Relaxed structures from a DFT study of these cases:
- a 2-atom Al cluster on Pt(111)
- a single Al adatom on Pt(111)
- a 3-atom Al cluster on Pt(111)
- a 4-atom Al cluster on Pt(111)
- a 5-atom Al cluster on Pt(111)
- a 6-atom Al cluster on Pt(111)

They can include metastable forms and reference structures, such as a clean host or a free molecule. Learned potentials proposed many of the starting structures, and made any amorphous part.

A slab (Al5Pt64), relaxed in PBEsol with the first 32 atoms held:
69
Lattice="11.0829 0 0 5.5415 9.5981 0 0 0 25.2529" pbc="T T F"
Pt 1.386 0.799 1.996
Pt 4.156 0.799 1.996
Pt 6.927 0.799 1.996
Pt 9.698 0.799 1.996
Pt 2.771 3.199 1.996
Pt 5.542 3.199 1.996
Pt 8.312 3.199 1.996
Pt 11.083 3.199 1.996
Pt 4.156 5.599 1.996
Pt 6.927 5.599 1.996
Pt 9.698 5.599 1.996
Pt 12.469 5.599 1.996
Pt 5.542 7.998 1.996
Pt 8.312 7.998 1.996
Pt 11.083 7.998 1.996
Pt 13.853 7.998 1.996
Pt 2.771 1.6 4.258
Pt 5.542 1.6 4.258
Pt 8.312 1.6 4.258
Pt 11.083 1.6 4.258
Pt 4.156 4 4.258
Pt 6.927 4 4.258
Pt 9.698 4 4.258
Pt 12.469 4 4.258
Pt 5.542 6.399 4.258
Pt 8.312 6.399 4.258
Pt 11.083 6.399 4.258
Pt 13.853 6.399 4.258
Pt 6.927 8.799 4.258
Pt 9.698 8.799 4.258
Pt 12.469 8.799 4.258
Pt 15.239 8.799 4.258
Pt 2.768 0.012 6.494
Pt 5.541 0.014 6.502
Pt 8.309 0.007 6.523
Pt 11.081 0.002 6.518
Pt 4.156 2.412 6.53
Pt 6.923 2.403 6.541
Pt 9.691 2.401 6.523
Pt 12.466 2.405 6.526
Pt 2.777 4.797 6.53
Pt 5.532 4.795 6.53
Pt 8.3 4.794 6.502
Pt 11.082 4.798 6.496
Pt 6.916 7.197 6.494
Pt 9.692 7.202 6.478
Pt 12.469 7.202 6.496
Pt 15.234 7.199 6.526
Pt 1.414 0.75 8.84
Pt 4.129 0.783 8.788
Pt 9.744 0.774 8.814
Pt 11.083 3.268 8.838
Pt 6.928 5.632 8.789
Pt 9.688 5.649 8.773
Pt 12.443 5.615 8.78
Pt 5.6 8 8.84
Pt 8.321 7.995 8.778
Pt 11.036 7.983 8.773
Pt 13.796 7.966 8.839
Pt 6.851 0.761 8.856
Pt 2.799 3.224 8.878
Pt 5.502 3.224 8.89
Pt 8.309 3.286 8.855
Pt 4.151 5.564 8.878
Al 1.428 2.361 10.658
Al 6.891 2.421 10.687
Al 9.721 2.404 10.709
Al 4.211 7.182 10.658
Al 13.863 9.578 10.71

A slab (Al5Pt64), relaxed in RPBE with the first 32 atoms held:
69
Lattice="11.2939 0 0 5.6469 9.7808 0 0 0 25.7336" pbc="T T F"
Pt 1.412 0.815 2.034
Pt 4.235 0.815 2.034
Pt 7.059 0.815 2.034
Pt 9.883 0.815 2.034
Pt 2.824 3.26 2.034
Pt 5.647 3.26 2.034
Pt 8.471 3.26 2.034
Pt 11.294 3.26 2.034
Pt 4.235 5.705 2.034
Pt 7.059 5.705 2.034
Pt 9.883 5.705 2.034
Pt 12.706 5.705 2.034
Pt 5.647 8.15 2.034
Pt 8.471 8.15 2.034
Pt 11.294 8.15 2.034
Pt 14.117 8.15 2.034
Pt 2.824 1.631 4.339
Pt 5.647 1.631 4.339
Pt 8.471 1.631 4.339
Pt 11.294 1.631 4.339
Pt 4.235 4.076 4.339
Pt 7.059 4.076 4.339
Pt 9.883 4.076 4.339
Pt 12.706 4.076 4.339
Pt 5.647 6.521 4.339
Pt 8.471 6.521 4.339
Pt 11.294 6.521 4.339
Pt 14.117 6.521 4.339
Pt 7.059 8.966 4.339
Pt 9.883 8.966 4.339
Pt 12.706 8.966 4.339
Pt 15.529 8.966 4.339
Pt 4.232 2.444 6.606
Pt 7.062 2.444 6.601
Pt 9.887 2.455 6.617
Pt 12.699 2.455 6.618
Pt 5.644 4.9 6.615
Pt 8.482 4.904 6.638
Pt 14.108 4.903 6.648
Pt 7.063 7.335 6.636
Pt 5.644 9.77 6.625
Pt 8.475 9.77 6.621
Pt 11.295 9.761 6.634
Pt 14.114 9.762 6.632
Pt 11.295 4.903 6.654
Pt 9.894 7.329 6.659
Pt 12.699 7.325 6.672
Pt 15.52 7.331 6.651
Pt 1.423 0.825 8.943
Pt 4.234 0.841 8.945
Pt 9.875 0.835 8.936
Pt 7.054 0.854 8.947
Pt 2.837 3.22 8.947
Pt 5.656 3.24 8.939
Pt 8.448 3.242 8.946
Pt 11.293 3.173 9.008
Pt 4.256 5.611 9.017
Pt 7.039 5.686 8.955
Pt 5.692 8.19 9.014
Pt 8.418 8.198 9.01
Pt 9.829 5.676 9.065
Pt 12.733 5.656 9.068
Pt 11.285 8.21 9.071
Pt 14.136 8.212 9.055
Al 4.38 7.258 10.82
Al 11.263 4.662 10.891
Al 9.688 7.428 10.896
Al 12.775 7.387 10.937
Al 11.176 6.44 12.844

A slab (Al5Pt64), relaxed in PBEsol with the first 32 atoms held:
69
Lattice="11.0829 0 0 5.5415 9.5981 0 0 0 25.2529" pbc="T T F"
Pt 1.386 0.799 1.996
Pt 4.156 0.799 1.996
Pt 6.927 0.799 1.996
Pt 9.698 0.799 1.996
Pt 2.771 3.199 1.996
Pt 5.542 3.199 1.996
Pt 8.312 3.199 1.996
Pt 11.083 3.199 1.996
Pt 4.156 5.599 1.996
Pt 6.927 5.599 1.996
Pt 9.698 5.599 1.996
Pt 12.469 5.599 1.996
Pt 5.542 7.998 1.996
Pt 8.312 7.998 1.996
Pt 11.083 7.998 1.996
Pt 13.853 7.998 1.996
Pt 2.771 1.6 4.258
Pt 5.542 1.6 4.258
Pt 8.312 1.6 4.258
Pt 11.083 1.6 4.258
Pt 4.156 4 4.258
Pt 6.927 4 4.258
Pt 9.698 4 4.258
Pt 12.469 4 4.258
Pt 5.542 6.399 4.258
Pt 8.312 6.399 4.258
Pt 11.083 6.399 4.258
Pt 13.853 6.399 4.258
Pt 6.927 8.799 4.258
Pt 9.698 8.799 4.258
Pt 12.469 8.799 4.258
Pt 15.239 8.799 4.258
Pt 4.156 2.4 6.489
Pt 6.929 2.399 6.485
Pt 9.699 2.406 6.496
Pt 12.465 2.408 6.496
Pt 5.541 4.804 6.496
Pt 8.319 4.806 6.515
Pt 11.082 4.808 6.526
Pt 13.847 4.806 6.521
Pt 6.93 7.197 6.511
Pt 9.706 7.193 6.529
Pt 12.464 7.191 6.541
Pt 15.234 7.194 6.524
Pt 5.54 9.593 6.502
Pt 8.317 9.593 6.498
Pt 11.085 9.587 6.51
Pt 13.851 9.585 6.509
Pt 1.396 0.811 8.775
Pt 4.156 0.825 8.778
Pt 6.925 0.832 8.78
Pt 9.692 0.816 8.771
Pt 11.081 3.12 8.819
Pt 2.783 3.165 8.781
Pt 5.55 3.182 8.775
Pt 8.292 3.182 8.781
Pt 4.173 5.515 8.832
Pt 6.91 5.582 8.792
Pt 5.587 8.037 8.828
Pt 8.266 8.042 8.821
Pt 9.652 5.571 8.876
Pt 12.494 5.559 8.877
Pt 11.072 8.053 8.875
Pt 13.875 8.051 8.862
Al 4.311 7.124 10.632
Al 11.061 4.573 10.703
Al 9.502 7.284 10.709
Al 12.526 7.268 10.745
Al 10.976 6.318 12.647

A slab (Al6Pt64), relaxed in r2SCAN+rVV10 with the first 32 atoms held:
70
Lattice="11.1036 0 0 5.5518 9.616 0 0 0 25.3" pbc="T T F"
Pt 1.388 0.801 2
Pt 4.164 0.801 2
Pt 6.94 0.801 2
Pt 9.716 0.801 2
Pt 2.776 3.205 2
Pt 5.552 3.205 2
Pt 8.328 3.205 2
Pt 11.104 3.205 2
Pt 4.164 5.609 2
Pt 6.94 5.609 2
Pt 9.716 5.609 2
Pt 12.492 5.609 2
Pt 5.552 8.013 2
Pt 8.328 8.013 2
Pt 11.104 8.013 2
Pt 13.879 8.013 2
Pt 2.776 1.603 4.266
Pt 5.552 1.603 4.266
Pt 8.328 1.603 4.266
Pt 11.104 1.603 4.266
Pt 4.164 4.007 4.266
Pt 6.94 4.007 4.266
Pt 9.716 4.007 4.266
Pt 12.492 4.007 4.266
Pt 5.552 6.411 4.266
Pt 8.328 6.411 4.266
Pt 11.104 6.411 4.266
Pt 13.879 6.411 4.266
Pt 6.94 8.815 4.266
Pt 9.716 8.815 4.266
Pt 12.492 8.815 4.266
Pt 15.267 8.815 4.266
Pt 4.152 2.402 6.512
Pt 6.941 2.405 6.487
Pt 9.73 2.401 6.512
Pt 2.777 4.809 6.533
Pt 5.549 4.823 6.512
Pt 8.332 4.823 6.512
Pt 11.105 4.809 6.533
Pt 12.493 7.213 6.533
Pt 11.095 9.607 6.511
Pt 13.891 9.607 6.512
Pt 1.389 2.397 6.56
Pt 4.172 7.217 6.561
Pt 6.941 7.233 6.562
Pt 9.71 7.218 6.56
Pt 5.569 9.607 6.562
Pt 8.312 9.608 6.56
Pt 4.187 0.816 8.814
Pt 6.943 0.849 8.801
Pt 9.698 0.815 8.817
Pt 5.594 3.185 8.801
Pt 8.291 3.185 8.801
Pt 6.942 5.588 8.817
Pt 12.494 5.612 8.82
Pt 2.853 3.16 8.881
Pt 11.031 3.159 8.879
Pt 4.246 5.573 8.881
Pt 9.638 5.571 8.879
Pt 11.102 8.104 8.881
Pt 13.888 8.104 8.882
Pt 1.391 0.763 8.956
Pt 5.59 8.036 8.958
Pt 8.295 8.036 8.956
Al 1.388 2.387 10.718
Al 2.832 4.779 10.748
Al 11.049 4.778 10.747
Al 4.184 7.224 10.721
Al 9.7 7.223 10.718
Al 12.494 7.277 10.748

A slab (Al6Pt64, net moment 5.4 μB), relaxed in r2SCAN+rVV10 with the first 32 atoms held:
70
Lattice="11.1036 0 0 5.5518 9.616 0 0 0 25.3" pbc="T T F"
Pt 1.388 0.801 2
Pt 4.164 0.801 2
Pt 6.94 0.801 2
Pt 9.716 0.801 2
Pt 2.776 3.205 2
Pt 5.552 3.205 2
Pt 8.328 3.205 2
Pt 11.104 3.205 2
Pt 4.164 5.609 2
Pt 6.94 5.609 2
Pt 9.716 5.609 2
Pt 12.492 5.609 2
Pt 5.552 8.013 2
Pt 8.328 8.013 2
Pt 11.104 8.013 2
Pt 13.879 8.013 2
Pt 2.776 1.603 4.266
Pt 5.552 1.603 4.266
Pt 8.328 1.603 4.266
Pt 11.104 1.603 4.266
Pt 4.164 4.007 4.266
Pt 6.94 4.007 4.266
Pt 9.716 4.007 4.266
Pt 12.492 4.007 4.266
Pt 5.552 6.411 4.266
Pt 8.328 6.411 4.266
Pt 11.104 6.411 4.266
Pt 13.879 6.411 4.266
Pt 6.94 8.815 4.266
Pt 9.716 8.815 4.266
Pt 12.492 8.815 4.266
Pt 15.267 8.815 4.266
Pt 1.387 2.399 6.537
Pt 4.162 2.394 6.534
Pt 6.934 2.407 6.508
Pt 9.721 2.408 6.514
Pt 2.779 4.814 6.526
Pt 5.551 4.811 6.54
Pt 8.322 4.822 6.538
Pt 11.101 4.806 6.544
Pt 6.95 7.21 6.545
Pt 12.487 7.215 6.537
Pt 15.266 7.213 6.531
Pt 5.564 9.614 6.516
Pt 11.088 9.611 6.523
Pt 13.882 9.605 6.515
Pt 9.711 7.21 6.554
Pt 8.323 9.613 6.565
Pt 6.966 0.806 8.799
Pt 9.698 0.783 8.81
Pt 2.775 3.213 8.84
Pt 8.313 3.159 8.807
Pt 12.533 5.593 8.848
Pt 5.539 8.027 8.821
Pt 1.352 0.744 8.914
Pt 4.153 0.77 8.918
Pt 5.594 3.172 8.87
Pt 11.049 3.159 8.886
Pt 6.944 5.627 8.917
Pt 9.647 5.556 8.885
Pt 4.152 5.652 8.886
Pt 8.268 8.027 8.928
Pt 11.108 8.082 8.862
Pt 13.928 8.053 8.908
Al 1.391 2.346 10.725
Al 4.165 2.385 10.724
Al 5.54 4.835 10.694
Al 11.108 4.794 10.739
Al 9.69 7.236 10.69
Al 12.538 7.237 10.683

A slab (Al6Pt64, net moment 3.5 μB), relaxed in r2SCAN+rVV10 with the first 32 atoms held:
70
Lattice="11.1036 0 0 5.5518 9.616 0 0 0 25.3" pbc="T T F"
Pt 1.388 0.801 2
Pt 4.164 0.801 2
Pt 6.94 0.801 2
Pt 9.716 0.801 2
Pt 2.776 3.205 2
Pt 5.552 3.205 2
Pt 8.328 3.205 2
Pt 11.104 3.205 2
Pt 4.164 5.609 2
Pt 6.94 5.609 2
Pt 9.716 5.609 2
Pt 12.492 5.609 2
Pt 5.552 8.013 2
Pt 8.328 8.013 2
Pt 11.104 8.013 2
Pt 13.879 8.013 2
Pt 2.776 1.603 4.266
Pt 5.552 1.603 4.266
Pt 8.328 1.603 4.266
Pt 11.104 1.603 4.266
Pt 4.164 4.007 4.266
Pt 6.94 4.007 4.266
Pt 9.716 4.007 4.266
Pt 12.492 4.007 4.266
Pt 5.552 6.411 4.266
Pt 8.328 6.411 4.266
Pt 11.104 6.411 4.266
Pt 13.879 6.411 4.266
Pt 6.94 8.815 4.266
Pt 9.716 8.815 4.266
Pt 12.492 8.815 4.266
Pt 15.267 8.815 4.266
Pt 2.77 0.01 6.508
Pt 5.561 0.009 6.521
Pt 11.095 0.006 6.548
Pt 4.166 2.407 6.525
Pt 6.95 2.397 6.546
Pt 12.483 2.404 6.541
Pt 2.782 4.805 6.527
Pt 5.551 4.805 6.525
Pt 8.324 4.795 6.523
Pt 11.103 4.793 6.52
Pt 6.929 7.214 6.508
Pt 9.719 7.212 6.492
Pt 12.505 7.222 6.519
Pt 15.264 7.222 6.541
Pt 8.333 0.009 6.555
Pt 9.713 2.397 6.553
Pt 4.144 0.778 8.808
Pt 6.948 5.634 8.81
Pt 9.706 5.646 8.804
Pt 12.463 5.624 8.793
Pt 8.342 8.003 8.802
Pt 11.063 7.998 8.804
Pt 1.414 0.742 8.874
Pt 6.877 0.782 8.905
Pt 9.734 0.787 8.912
Pt 2.809 3.226 8.87
Pt 5.503 3.231 8.858
Pt 8.312 3.266 8.904
Pt 11.12 3.261 8.905
Pt 4.161 5.567 8.869
Pt 5.615 8.016 8.872
Pt 13.835 7.969 8.905
Al 1.524 2.343 10.67
Al 6.754 2.512 10.738
Al 4.283 7.12 10.669
Al 9.76 2.505 10.774
Al 13.809 9.523 10.775
Al 8.226 1.661 12.712

A slab (Al6Pt64), relaxed in r2SCAN+rVV10 with the first 32 atoms held:
70
Lattice="11.1036 0 0 5.5518 9.616 0 0 0 25.3" pbc="T T F"
Pt 1.388 0.801 2
Pt 4.164 0.801 2
Pt 6.94 0.801 2
Pt 9.716 0.801 2
Pt 2.776 3.205 2
Pt 5.552 3.205 2
Pt 8.328 3.205 2
Pt 11.104 3.205 2
Pt 4.164 5.609 2
Pt 6.94 5.609 2
Pt 9.716 5.609 2
Pt 12.492 5.609 2
Pt 5.552 8.013 2
Pt 8.328 8.013 2
Pt 11.104 8.013 2
Pt 13.879 8.013 2
Pt 2.776 1.603 4.266
Pt 5.552 1.603 4.266
Pt 8.328 1.603 4.266
Pt 11.104 1.603 4.266
Pt 4.164 4.007 4.266
Pt 6.94 4.007 4.266
Pt 9.716 4.007 4.266
Pt 12.492 4.007 4.266
Pt 5.552 6.411 4.266
Pt 8.328 6.411 4.266
Pt 11.104 6.411 4.266
Pt 13.879 6.411 4.266
Pt 6.94 8.815 4.266
Pt 9.716 8.815 4.266
Pt 12.492 8.815 4.266
Pt 15.267 8.815 4.266
Pt 8.316 0.003 6.528
Pt 11.099 0.013 6.508
Pt 9.711 2.41 6.534
Pt 12.487 2.423 6.509
Pt 2.778 4.798 6.513
Pt 5.539 4.787 6.537
Pt 6.925 7.234 6.481
Pt 12.491 7.222 6.509
Pt 15.255 7.202 6.536
Pt 2.796 0.011 6.554
Pt 5.538 0.004 6.555
Pt 4.193 2.382 6.586
Pt 6.943 2.432 6.555
Pt 8.348 4.811 6.572
Pt 11.093 4.809 6.556
Pt 9.708 7.204 6.55
Al 9.788 5.686 8.597
Pt 6.879 5.628 8.727
Pt 6.928 0.822 8.805
Pt 9.704 0.836 8.802
Pt 1.381 0.867 8.782
Pt 2.788 3.186 8.817
Pt 12.478 5.616 8.781
Pt 5.484 8.103 8.822
Pt 8.281 8.069 8.834
Pt 8.366 3.181 8.928
Pt 11.151 3.219 8.908
Pt 4.114 5.546 8.891
Pt 11.116 7.976 8.86
Pt 13.799 8.054 8.863
Pt 5.544 3.181 9.039
Pt 4.175 0.818 9.06
Al 7.055 4.246 10.703
Al 15.116 7.201 10.653
Al 6.723 7.258 10.707
Al 9.734 8.575 10.736
Al 9.899 3.948 10.761
Pt 8.874 6.146 10.923

A slab (Al6Pt64), relaxed in RPBE with the first 32 atoms held:
70
Lattice="11.2939 0 0 5.6469 9.7808 0 0 0 25.7336" pbc="T T F"
Pt 1.412 0.815 2.034
Pt 4.235 0.815 2.034
Pt 7.059 0.815 2.034
Pt 9.883 0.815 2.034
Pt 2.824 3.26 2.034
Pt 5.647 3.26 2.034
Pt 8.471 3.26 2.034
Pt 11.294 3.26 2.034
Pt 4.235 5.705 2.034
Pt 7.059 5.705 2.034
Pt 9.883 5.705 2.034
Pt 12.706 5.705 2.034
Pt 5.647 8.15 2.034
Pt 8.471 8.15 2.034
Pt 11.294 8.15 2.034
Pt 14.117 8.15 2.034
Pt 2.824 1.631 4.339
Pt 5.647 1.631 4.339
Pt 8.471 1.631 4.339
Pt 11.294 1.631 4.339
Pt 4.235 4.076 4.339
Pt 7.059 4.076 4.339
Pt 9.883 4.076 4.339
Pt 12.706 4.076 4.339
Pt 5.647 6.521 4.339
Pt 8.471 6.521 4.339
Pt 11.294 6.521 4.339
Pt 14.117 6.521 4.339
Pt 7.059 8.966 4.339
Pt 9.883 8.966 4.339
Pt 12.706 8.966 4.339
Pt 15.529 8.966 4.339
Pt 1.413 2.439 6.644
Pt 4.233 2.436 6.639
Pt 7.056 2.447 6.613
Pt 9.891 2.449 6.622
Pt 2.83 4.898 6.63
Pt 5.646 4.894 6.648
Pt 8.464 4.905 6.645
Pt 11.292 4.889 6.649
Pt 12.7 7.34 6.642
Pt 15.527 7.338 6.638
Pt 5.663 9.779 6.626
Pt 11.279 9.779 6.63
Pt 14.12 9.769 6.62
Pt 7.07 7.335 6.655
Pt 9.879 7.336 6.662
Pt 8.47 9.778 6.677
Pt 7.095 0.821 8.941
Pt 8.461 3.215 8.946
Pt 9.872 0.798 8.952
Pt 5.7 3.223 9.017
Pt 11.24 3.212 9.045
Pt 2.831 3.277 8.982
Pt 9.82 5.648 9.034
Pt 12.753 5.69 8.985
Pt 4.227 5.757 9.035
Pt 5.642 8.168 8.965
Pt 11.306 8.227 9.015
Pt 1.384 0.761 9.07
Pt 4.231 0.788 9.071
Pt 7.07 5.726 9.069
Pt 8.419 8.166 9.082
Pt 14.173 8.195 9.058
Al 1.434 2.405 10.899
Al 4.235 2.44 10.897
Al 5.635 4.913 10.865
Al 11.32 4.885 10.912
Al 9.869 7.349 10.865
Al 12.761 7.351 10.855

A slab (Al6Pt64), relaxed in PBEsol with the first 32 atoms held:
70
Lattice="11.0829 0 0 5.5415 9.5981 0 0 0 25.2529" pbc="T T F"
Pt 1.386 0.799 1.996
Pt 4.156 0.799 1.996
Pt 6.927 0.799 1.996
Pt 9.698 0.799 1.996
Pt 2.771 3.199 1.996
Pt 5.542 3.199 1.996
Pt 8.312 3.199 1.996
Pt 11.083 3.199 1.996
Pt 4.156 5.599 1.996
Pt 6.927 5.599 1.996
Pt 9.698 5.599 1.996
Pt 12.469 5.599 1.996
Pt 5.542 7.998 1.996
Pt 8.312 7.998 1.996
Pt 11.083 7.998 1.996
Pt 13.853 7.998 1.996
Pt 2.771 1.6 4.258
Pt 5.542 1.6 4.258
Pt 8.312 1.6 4.258
Pt 11.083 1.6 4.258
Pt 4.156 4 4.258
Pt 6.927 4 4.258
Pt 9.698 4 4.258
Pt 12.469 4 4.258
Pt 5.542 6.399 4.258
Pt 8.312 6.399 4.258
Pt 11.083 6.399 4.258
Pt 13.853 6.399 4.258
Pt 6.927 8.799 4.258
Pt 9.698 8.799 4.258
Pt 12.469 8.799 4.258
Pt 15.239 8.799 4.258
Pt 0.01 -0.001 6.503
Pt 2.77 0 6.541
Pt 5.533 0.002 6.507
Pt 1.386 2.395 6.521
Pt 4.156 2.392 6.517
Pt 6.926 2.401 6.496
Pt 9.703 2.402 6.502
Pt 2.776 4.804 6.507
Pt 5.541 4.801 6.522
Pt 8.307 4.809 6.519
Pt 11.081 4.797 6.522
Pt 6.933 7.198 6.525
Pt 9.695 7.2 6.533
Pt 12.466 7.203 6.517
Pt 15.238 7.201 6.513
Pt 13.856 9.592 6.5
Pt 6.959 0.807 8.782
Pt 9.69 0.789 8.786
Pt 2.779 3.215 8.816
Pt 5.593 3.171 8.837
Pt 8.306 3.164 8.787
Pt 4.144 5.645 8.85
Pt 9.646 5.556 8.849
Pt 12.508 5.584 8.811
Pt 5.536 8.012 8.794
Pt 11.097 8.064 8.832
Pt 1.363 0.748 8.872
Pt 4.153 0.769 8.877
Pt 11.036 3.156 8.859
Pt 6.944 5.622 8.873
Pt 8.262 8.016 8.881
Pt 13.91 8.043 8.865
Al 1.397 2.337 10.708
Al 4.174 2.377 10.706
Al 5.54 4.84 10.669
Al 11.095 4.789 10.724
Al 9.67 7.231 10.674
Al 12.537 7.223 10.666

A slab (Al6Pt64), relaxed in RPBE with the first 32 atoms held:
70
Lattice="11.2939 0 0 5.6469 9.7808 0 0 0 25.7336" pbc="T T F"
Pt 1.412 0.815 2.034
Pt 4.235 0.815 2.034
Pt 7.059 0.815 2.034
Pt 9.883 0.815 2.034
Pt 2.824 3.26 2.034
Pt 5.647 3.26 2.034
Pt 8.471 3.26 2.034
Pt 11.294 3.26 2.034
Pt 4.235 5.705 2.034
Pt 7.059 5.705 2.034
Pt 9.883 5.705 2.034
Pt 12.706 5.705 2.034
Pt 5.647 8.15 2.034
Pt 8.471 8.15 2.034
Pt 11.294 8.15 2.034
Pt 14.117 8.15 2.034
Pt 2.824 1.631 4.339
Pt 5.647 1.631 4.339
Pt 8.471 1.631 4.339
Pt 11.294 1.631 4.339
Pt 4.235 4.076 4.339
Pt 7.059 4.076 4.339
Pt 9.883 4.076 4.339
Pt 12.706 4.076 4.339
Pt 5.647 6.521 4.339
Pt 8.471 6.521 4.339
Pt 11.294 6.521 4.339
Pt 14.117 6.521 4.339
Pt 7.059 8.966 4.339
Pt 9.883 8.966 4.339
Pt 12.706 8.966 4.339
Pt 15.529 8.966 4.339
Pt 2.818 0.011 6.614
Pt 5.659 0.012 6.631
Pt 4.238 2.449 6.635
Pt 12.696 2.444 6.647
Pt 2.828 4.888 6.636
Pt 5.646 4.887 6.635
Pt 8.467 4.875 6.63
Pt 11.292 4.873 6.627
Pt 7.047 7.336 6.614
Pt 9.884 7.335 6.596
Pt 12.72 7.347 6.627
Pt 15.525 7.345 6.647
Pt 8.477 0.01 6.664
Pt 11.283 0.007 6.656
Pt 7.068 2.441 6.656
Pt 9.877 2.435 6.664
Pt 9.876 5.748 8.944
Pt 12.68 5.721 8.934
Pt 8.489 8.141 8.94
Pt 11.255 8.136 8.944
Pt 1.445 0.753 9.018
Pt 4.218 0.795 8.951
Pt 2.86 3.282 9.021
Pt 5.601 3.287 9.018
Pt 4.235 5.663 9.021
Pt 7.069 5.731 8.951
Pt 5.718 8.153 9.018
Pt 6.996 0.793 9.061
Pt 9.91 0.799 9.07
Pt 8.459 3.326 9.06
Pt 11.308 3.323 9.057
Pt 14.071 8.108 9.058
Al 1.541 2.382 10.842
Al 4.356 7.255 10.842
Al 6.888 2.546 10.913
Al 9.931 2.54 10.952
Al 14.06 9.692 10.952
Al 8.374 1.686 12.932

A slab (Al6Pt64), relaxed in PBEsol with the first 32 atoms held:
70
Lattice="11.0829 0 0 5.5415 9.5981 0 0 0 25.2529" pbc="T T F"
Pt 1.386 0.799 1.996
Pt 4.156 0.799 1.996
Pt 6.927 0.799 1.996
Pt 9.698 0.799 1.996
Pt 2.771 3.199 1.996
Pt 5.542 3.199 1.996
Pt 8.312 3.199 1.996
Pt 11.083 3.199 1.996
Pt 4.156 5.599 1.996
Pt 6.927 5.599 1.996
Pt 9.698 5.599 1.996
Pt 12.469 5.599 1.996
Pt 5.542 7.998 1.996
Pt 8.312 7.998 1.996
Pt 11.083 7.998 1.996
Pt 13.853 7.998 1.996
Pt 2.771 1.6 4.258
Pt 5.542 1.6 4.258
Pt 8.312 1.6 4.258
Pt 11.083 1.6 4.258
Pt 4.156 4 4.258
Pt 6.927 4 4.258
Pt 9.698 4 4.258
Pt 12.469 4 4.258
Pt 5.542 6.399 4.258
Pt 8.312 6.399 4.258
Pt 11.083 6.399 4.258
Pt 13.853 6.399 4.258
Pt 6.927 8.799 4.258
Pt 9.698 8.799 4.258
Pt 12.469 8.799 4.258
Pt 15.239 8.799 4.258
Pt 2.768 0.006 6.494
Pt 5.549 0.007 6.509
Pt 8.316 0.008 6.536
Pt 11.075 0.005 6.527
Pt 4.159 2.4 6.509
Pt 6.936 2.396 6.526
Pt 9.693 2.393 6.536
Pt 12.461 2.397 6.52
Pt 2.774 4.798 6.51
Pt 5.543 4.798 6.509
Pt 8.311 4.79 6.509
Pt 11.081 4.788 6.504
Pt 6.921 7.198 6.494
Pt 9.699 7.198 6.481
Pt 12.477 7.207 6.504
Pt 15.237 7.207 6.52
Pt 1.415 0.741 8.833
Pt 4.141 0.782 8.789
Pt 2.807 3.22 8.833
Pt 5.499 3.225 8.823
Pt 4.157 5.558 8.833
Pt 6.936 5.622 8.789
Pt 9.694 5.635 8.78
Pt 12.448 5.612 8.772
Pt 5.608 8.003 8.834
Pt 8.332 7.988 8.775
Pt 11.052 7.985 8.78
Pt 6.872 0.782 8.872
Pt 9.723 0.786 8.883
Pt 8.301 3.258 8.872
Pt 11.1 3.256 8.863
Pt 13.815 7.956 8.863
Al 1.521 2.338 10.648
Al 4.279 7.112 10.649
Al 6.746 2.506 10.721
Al 9.752 2.505 10.756
Al 13.789 9.499 10.757
Al 8.224 1.652 12.71
